Relaxed crystal structures

ZnNH (Pmn21), relaxed in r2SCAN:
{"group": "Pmn2_1", "cell": {"a": 3.374, "b": 3.717, "c": 5.351}, "sites": [["Zn", "2a", 0, 0.9412, 0.321], ["N", "2a", 0, 0.1675, -0.0117], ["H", "2a", 0, 0.4379, 0.0242]]}

ZnPH (Pmn21), relaxed in r2SCAN:
{"group": "Pmn2_1", "cell": {"a": 4.058, "b": 4.338, "c": 6.084}, "sites": [["Zn", "2a", 0, 0.8924, 0.321], ["P", "2a", 0, 0.1859, -0.0043], ["H", "2a", 0, 0.4869, 0.0884]]}

Zn2(NH2)P (C2), relaxed in r2SCAN:
{"group": "C2", "cell": {"a": 6.572, "b": 4.548, "c": 7.165, "beta": 127.06}, "sites": [["P", "2a", 0, 0, 0], ["Zn", "4c", 0.3259, 0.3382, 0.187], ["N", "2b", 0, 1.0249, 0.5], ["H", "4c", 0.1293, 0.164, 0.5124]]}

Zn2(NH2)P (Cm), relaxed in r2SCAN:
{"group": "Cm", "cell": {"a": 7.078, "b": 3.846, "c": 6.204, "beta": 109.36}, "sites": [["P", "2a", 0.5, 0, 0], ["Zn", "2a", 0.0209, 0, 0.7938], ["N", "2a", 0.0383, 0, 0.4833], ["Zn", "2a", 0.3487, -0.5, 1.1551], ["H", "4b", 0.127, 0.2069, 0.4789]]}

LiZnN (P63/mmc), relaxed in r2SCAN:
{"group": "P6_3/mmc", "cell": {"a": 3.368, "c": 6.635}, "sites": [["Li", "2a", 0, 0, 0], ["Zn", "2c", "1/3", "2/3", 0.25], ["N", "2d", "1/3", "2/3", 0.75]]}

ZnNH (Cc), relaxed in r2SCAN:
{"group": "Cc", "cell": {"a": 4.844, "b": 4.654, "c": 6.601, "beta": 122.97}, "sites": [["Zn", "4a", 0, 0.8347, 0], ["N", "4a", 0.8145, 1.0217, 0.1725], ["H", "4a", 0.6758, 0.8584, 0.1767]]}

ZnNH (C2), relaxed in r2SCAN:
{"group": "C2", "cell": {"a": 5.211, "b": 4.358, "c": 6.542, "beta": 119.64}, "sites": [["N", "2a", 0, 0.0657, 0], ["Zn", "4c", 0.3247, 0.3502, 0.1624], ["N", "2b", 0, 0, 0.5], ["H", "4c", 0.1547, 0.1462, 0.5024]]}

ZnPH (Cc), relaxed in r2SCAN:
{"group": "Cc", "cell": {"a": 6.871, "b": 4.343, "c": 7.816, "beta": 121.55}, "sites": [["Zn", "4a", 0, 0.834, 0], ["P", "4a", 0.8161, 0.0082, 0.1664], ["H", "4a", 0.7109, 0.744, 0.1909]]}
